Relaxed structures from a DFT study of an adlayer of NH on N/Ti-terminated TiN(100)

They can include metastable forms and reference structures, such as a clean host or a free molecule. Learned potentials proposed many of the starting structures, and made any amorphous part.

A slab (H9N57Ti48), relaxed in rev-vdW-DF2 with the first 48 atoms held:
114
Lattice="10.7848 0 0 -4.148 9.9552 0 0 0 22.5" pbc="T T F"
N 0.01 0 6
Ti 2.084 0.415 6
N 4.158 0.83 6
Ti 6.232 1.244 6
N 8.306 1.659 6
Ti -0.405 2.074 6
N 1.669 2.489 6
Ti 3.743 2.904 6
N 5.817 3.318 6
Ti 7.891 3.733 6
N -0.82 4.148 6
Ti 1.254 4.563 6
N 3.328 4.978 6
Ti 5.402 5.392 6
N 7.476 5.807 6
Ti -1.234 6.222 6
N 0.84 6.637 6
Ti 2.914 7.052 6
N 4.988 7.466 6
Ti 7.062 7.881 6
N -1.649 8.296 6
Ti 0.425 8.711 6
N 2.499 9.126 6
Ti 4.573 9.54 6
Ti 0.01 0 8.115
N 2.084 0.415 8.115
Ti 4.158 0.83 8.115
N 6.232 1.244 8.115
Ti 8.306 1.659 8.115
N -0.405 2.074 8.115
Ti 1.669 2.489 8.115
N 3.743 2.904 8.115
Ti 5.817 3.318 8.115
N 7.891 3.733 8.115
Ti -0.82 4.148 8.115
N 1.254 4.563 8.115
Ti 3.328 4.978 8.115
N 5.402 5.392 8.115
Ti 7.476 5.807 8.115
N -1.234 6.222 8.115
Ti 0.84 6.637 8.115
N 2.914 7.052 8.115
Ti 4.988 7.466 8.115
N 7.062 7.881 8.115
Ti -1.649 8.296 8.115
N 0.425 8.711 8.115
Ti 2.499 9.126 8.115
N 4.573 9.54 8.115
Ti 2.065 0.501 10.212
N 8.288 1.643 10.238
N 1.669 2.493 10.191
N 5.832 3.308 10.204
Ti 7.873 3.66 10.206
Ti 1.283 4.503 10.248
Ti 5.405 5.343 10.181
N 7.503 5.803 10.23
Ti -1.145 6.204 10.198
Ti 2.89 7.063 10.241
Ti 7.024 7.927 10.172
N -1.652 8.304 10.249
Ti 0.471 8.726 10.228
Ti 4.546 9.557 10.216
N 4.153 0.832 10.267
Ti 6.228 1.258 10.3
Ti -0.4 2.041 10.294
Ti 3.76 2.875 10.258
N -0.804 4.131 10.292
N 3.336 4.977 10.283
N 0.853 6.633 10.253
N 4.984 7.468 10.288
N 2.497 9.13 10.265
N 6.634 9.953 10.27
N -0.534 2.06 12.217
N 3.824 2.999 12.231
N 5.476 5.388 12.215
Ti 7.525 5.801 12.176
Ti -1.687 8.301 12.194
N 2.062 0.41 12.265
N 6.155 1.307 12.33
N 7.923 3.801 12.292
Ti -0.784 4.049 12.345
Ti 3.428 4.876 12.327
N -1.278 6.227 12.302
N 7.088 7.844 12.292
N 0.336 8.755 12.309
N 1.269 4.682 12.358
N 2.865 7.117 12.39
Ti 5.052 7.391 12.402
N 4.504 9.588 12.423
Ti 4.137 0.878 12.549
Ti 6.615 9.951 12.633
Ti 2.344 9.222 12.725
Ti 8.257 1.77 12.754
Ti 5.829 3.412 12.841
Ti 0.671 6.714 12.781
N 1.11 3.833 13.502
N 3.529 6.544 13.532
Ti 1.791 1.828 13.601
N 5.09 9.012 13.609
N 3.498 1.32 14.308
H 1.049 4.481 14.314
N 0.513 0.711 14.386
H 3.076 6.91 14.385
N 2.299 9.227 14.447
H 4.513 9.286 14.424
N 8.342 1.979 14.465
N 5.581 3.687 14.53
N 0.576 6.538 14.501
H 4.155 1.964 14.792
H -0.27 0.948 15.011
H 8.153 2.291 15.42
H 2.007 9.387 15.414
H 5.473 3.995 15.498
H 0.362 6.638 15.496

A slab (H10N58Ti48), relaxed in rev-vdW-DF2 with the first 48 atoms held:
116
Lattice="10.7848 0 0 -4.148 9.9552 0 0 0 22.5" pbc="T T F"
N 0.01 0 6
Ti 2.084 0.415 6
N 4.158 0.83 6
Ti 6.232 1.244 6
N 8.306 1.659 6
Ti -0.405 2.074 6
N 1.669 2.489 6
Ti 3.743 2.904 6
N 5.817 3.318 6
Ti 7.891 3.733 6
N -0.82 4.148 6
Ti 1.254 4.563 6
N 3.328 4.978 6
Ti 5.402 5.392 6
N 7.476 5.807 6
Ti -1.234 6.222 6
N 0.84 6.637 6
Ti 2.914 7.052 6
N 4.988 7.466 6
Ti 7.062 7.881 6
N -1.649 8.296 6
Ti 0.425 8.711 6
N 2.499 9.126 6
Ti 4.573 9.54 6
Ti 0.01 0 8.115
N 2.084 0.415 8.115
Ti 4.158 0.83 8.115
N 6.232 1.244 8.115
Ti 8.306 1.659 8.115
N -0.405 2.074 8.115
Ti 1.669 2.489 8.115
N 3.743 2.904 8.115
Ti 5.817 3.318 8.115
N 7.891 3.733 8.115
Ti -0.82 4.148 8.115
N 1.254 4.563 8.115
Ti 3.328 4.978 8.115
N 5.402 5.392 8.115
Ti 7.476 5.807 8.115
N -1.234 6.222 8.115
Ti 0.84 6.637 8.115
N 2.914 7.052 8.115
Ti 4.988 7.466 8.115
N 7.062 7.881 8.115
Ti -1.649 8.296 8.115
N 0.425 8.711 8.115
Ti 2.499 9.126 8.115
N 4.573 9.54 8.115
Ti 2.058 0.494 10.217
N 4.161 0.82 10.241
N 8.292 1.653 10.23
N 1.663 2.494 10.185
N 5.83 3.312 10.232
Ti 7.856 3.728 10.231
Ti 5.421 5.371 10.227
N 7.49 5.813 10.185
Ti -1.216 6.215 10.222
N 0.855 6.622 10.246
Ti 7.041 7.875 10.204
Ti 0.48 8.701 10.232
Ti 4.56 9.552 10.225
N -0.003 0.013 10.268
Ti 6.243 1.248 10.277
Ti -0.414 2.05 10.325
Ti 3.748 2.897 10.25
N -0.819 4.141 10.288
Ti 1.31 4.519 10.277
N 3.338 4.967 10.291
Ti 2.914 7.023 10.268
N 4.983 7.473 10.295
N -1.649 8.31 10.252
N 2.507 9.119 10.269
N 3.829 2.873 12.147
N 5.478 5.434 12.169
N 7.091 7.908 12.246
Ti -1.678 8.298 12.207
N 2.078 0.414 12.264
N 6.166 1.302 12.322
N -0.543 2.136 12.261
N 7.882 3.793 12.283
Ti -0.889 4.109 12.271
N -1.264 6.246 12.274
N 0.35 8.728 12.297
N 1.238 4.642 12.39
N 2.891 7.068 12.428
Ti 5.061 7.392 12.436
N 4.518 9.6 12.442
Ti 4.166 0.843 12.53
Ti 3.411 4.769 12.64
Ti -0.008 0.032 12.664
Ti 5.769 3.398 12.676
Ti 7.511 5.854 12.745
Ti 2.366 9.196 12.699
Ti 8.217 1.795 12.796
Ti 0.682 6.676 12.808
Ti 1.893 1.83 13.624
N 1.628 3.905 13.559
N 3.557 6.575 13.612
N 5.114 9.032 13.632
N 4.75 3.959 14.149
N 3.575 1.286 14.308
N 0.557 0.735 14.39
H 1.351 4.494 14.371
H 3.138 7.043 14.433
N 2.276 9.18 14.419
H 4.541 9.303 14.449
N 8.165 2.044 14.499
N 7.388 5.932 14.461
N 0.515 6.463 14.512
H 4.115 2.094 14.706
H 5.199 4.672 14.749
H -0.111 0.849 15.159
H 1.928 9.314 15.372
H 8.036 2.383 15.455
H 7.358 6.035 15.477
H 0.162 6.476 15.472

A slab (H10N58Ti48), relaxed in rev-vdW-DF2 with the first 48 atoms held:
116
Lattice="10.7848 0 0 -4.148 9.9552 0 0 0 22.5" pbc="T T F"
N 0.01 0 6
Ti 2.084 0.415 6
N 4.158 0.83 6
Ti 6.232 1.244 6
N 8.306 1.659 6
Ti -0.405 2.074 6
N 1.669 2.489 6
Ti 3.743 2.904 6
N 5.817 3.318 6
Ti 7.891 3.733 6
N -0.82 4.148 6
Ti 1.254 4.563 6
N 3.328 4.978 6
Ti 5.402 5.392 6
N 7.476 5.807 6
Ti -1.234 6.222 6
N 0.84 6.637 6
Ti 2.914 7.052 6
N 4.988 7.466 6
Ti 7.062 7.881 6
N -1.649 8.296 6
Ti 0.425 8.711 6
N 2.499 9.126 6
Ti 4.573 9.54 6
Ti 0.01 0 8.115
N 2.084 0.415 8.115
Ti 4.158 0.83 8.115
N 6.232 1.244 8.115
Ti 8.306 1.659 8.115
N -0.405 2.074 8.115
Ti 1.669 2.489 8.115
N 3.743 2.904 8.115
Ti 5.817 3.318 8.115
N 7.891 3.733 8.115
Ti -0.82 4.148 8.115
N 1.254 4.563 8.115
Ti 3.328 4.978 8.115
N 5.402 5.392 8.115
Ti 7.476 5.807 8.115
N -1.234 6.222 8.115
Ti 0.84 6.637 8.115
N 2.914 7.052 8.115
Ti 4.988 7.466 8.115
N 7.062 7.881 8.115
Ti -1.649 8.296 8.115
N 0.425 8.711 8.115
Ti 2.499 9.126 8.115
N 4.573 9.54 8.115
Ti 2.058 0.494 10.217
N 4.161 0.82 10.241
N 8.292 1.653 10.23
N 1.663 2.494 10.185
N 5.83 3.312 10.231
Ti 7.857 3.728 10.231
Ti 5.42 5.371 10.227
N 7.49 5.813 10.185
Ti -1.216 6.215 10.223
N 0.855 6.622 10.246
Ti 7.041 7.876 10.204
Ti 0.48 8.701 10.232
Ti 4.56 9.552 10.225
N -0.003 0.013 10.268
Ti 6.243 1.248 10.277
Ti -0.414 2.05 10.324
Ti 3.748 2.897 10.25
N -0.819 4.14 10.288
Ti 1.31 4.519 10.277
N 3.338 4.967 10.291
Ti 2.914 7.023 10.269
N 4.983 7.473 10.295
N -1.649 8.31 10.252
N 2.507 9.119 10.269
N 3.829 2.873 12.146
N 5.478 5.434 12.169
N 7.092 7.909 12.245
Ti -1.678 8.299 12.208
N 2.078 0.415 12.263
N 6.166 1.303 12.322
N -0.542 2.135 12.261
N 7.882 3.794 12.283
Ti -0.888 4.109 12.271
N -1.264 6.245 12.275
N 0.35 8.729 12.297
N 1.238 4.641 12.391
N 2.891 7.069 12.428
Ti 5.061 7.392 12.436
N 4.518 9.6 12.443
Ti 4.167 0.844 12.529
Ti 3.41 4.769 12.64
Ti -0.009 0.033 12.665
Ti 5.769 3.399 12.677
Ti 7.511 5.856 12.744
Ti 2.366 9.197 12.699
Ti 8.217 1.796 12.797
Ti 0.683 6.676 12.808
Ti 1.893 1.827 13.627
N 1.629 3.904 13.559
N 3.557 6.574 13.612
N 5.114 9.032 13.633
N 4.748 3.958 14.149
N 3.575 1.285 14.309
N 0.561 0.729 14.392
H 1.353 4.493 14.371
H 3.14 7.044 14.434
N 2.279 9.184 14.419
H 4.539 9.301 14.449
N 8.164 2.05 14.499
N 7.385 5.937 14.46
N 0.518 6.466 14.512
H 4.115 2.094 14.703
H 5.192 4.671 14.751
H -0.08 0.8 15.188
H 1.932 9.321 15.372
H 8.042 2.392 15.455
H 7.35 6.04 15.476
H 0.178 6.48 15.477

A slab (H10N58Ti48), relaxed in rev-vdW-DF2 with the first 48 atoms held:
116
Lattice="10.7848 0 0 -4.148 9.9552 0 0 0 22.5" pbc="T T F"
N 0.01 0 6
Ti 2.084 0.415 6
N 4.158 0.83 6
Ti 6.232 1.244 6
N 8.306 1.659 6
Ti -0.405 2.074 6
N 1.669 2.489 6
Ti 3.743 2.904 6
N 5.817 3.318 6
Ti 7.891 3.733 6
N -0.82 4.148 6
Ti 1.254 4.563 6
N 3.328 4.978 6
Ti 5.402 5.392 6
N 7.476 5.807 6
Ti -1.234 6.222 6
N 0.84 6.637 6
Ti 2.914 7.052 6
N 4.988 7.466 6
Ti 7.062 7.881 6
N -1.649 8.296 6
Ti 0.425 8.711 6
N 2.499 9.126 6
Ti 4.573 9.54 6
Ti 0.01 0 8.115
N 2.084 0.415 8.115
Ti 4.158 0.83 8.115
N 6.232 1.244 8.115
Ti 8.306 1.659 8.115
N -0.405 2.074 8.115
Ti 1.669 2.489 8.115
N 3.743 2.904 8.115
Ti 5.817 3.318 8.115
N 7.891 3.733 8.115
Ti -0.82 4.148 8.115
N 1.254 4.563 8.115
Ti 3.328 4.978 8.115
N 5.402 5.392 8.115
Ti 7.476 5.807 8.115
N -1.234 6.222 8.115
Ti 0.84 6.637 8.115
N 2.914 7.052 8.115
Ti 4.988 7.466 8.115
N 7.062 7.881 8.115
Ti -1.649 8.296 8.115
N 0.425 8.711 8.115
Ti 2.499 9.126 8.115
N 4.573 9.54 8.115
Ti 2.05 0.489 10.214
N 4.163 0.816 10.234
N 8.293 1.656 10.229
N 1.661 2.494 10.179
N 5.827 3.311 10.237
Ti 7.86 3.733 10.236
Ti 5.417 5.367 10.225
N 7.489 5.811 10.187
Ti -1.211 6.215 10.223
N 0.857 6.623 10.246
Ti 7.039 7.873 10.204
N -1.647 8.309 10.247
Ti 0.482 8.704 10.228
Ti 4.561 9.552 10.226
N -0.006 0.013 10.268
Ti 6.253 1.256 10.27
Ti -0.416 2.054 10.312
Ti 3.746 2.889 10.262
N -0.816 4.143 10.286
Ti 1.315 4.521 10.281
N 3.338 4.962 10.303
Ti 2.915 7.029 10.272
N 4.982 7.471 10.297
N 2.508 9.122 10.271
N 2.058 0.4 12.23
N 3.762 2.807 12.166
N 5.467 5.421 12.169
N 7.093 7.914 12.236
Ti -1.676 8.302 12.202
N 6.176 1.318 12.321
N -0.536 2.134 12.256
N 7.903 3.794 12.293
Ti -0.881 4.106 12.268
N -1.256 6.247 12.269
N 0.348 8.736 12.306
N 1.247 4.644 12.407
N 2.884 7.093 12.42
Ti 5.06 7.388 12.444
N 4.525 9.599 12.439
Ti 4.168 0.852 12.49
Ti 0.004 0.046 12.636
Ti 3.415 4.782 12.632
Ti 5.759 3.392 12.679
Ti 7.515 5.854 12.74
Ti 2.364 9.214 12.705
Ti 8.227 1.799 12.8
Ti 0.684 6.682 12.809
Ti 1.929 1.831 13.614
N 1.673 3.927 13.581
N 3.54 6.585 13.599
N 5.138 9.043 13.624
N 4.763 3.977 14.121
N 3.576 1.225 14.338
N 0.584 0.798 14.382
H 1.388 4.516 14.388
N 7.38 5.98 14.444
H 3.134 7.045 14.43
N 2.308 9.191 14.428
H 4.576 9.321 14.446
N 8.213 2.023 14.509
N 0.5 6.483 14.514
H 4.351 3.219 14.697
H 3.726 0.519 15.07
H -0.169 0.989 15.055
H 7.181 6.004 15.445
H 2.084 9.294 15.42
H 8.085 2.372 15.462
H 0.11 6.462 15.46
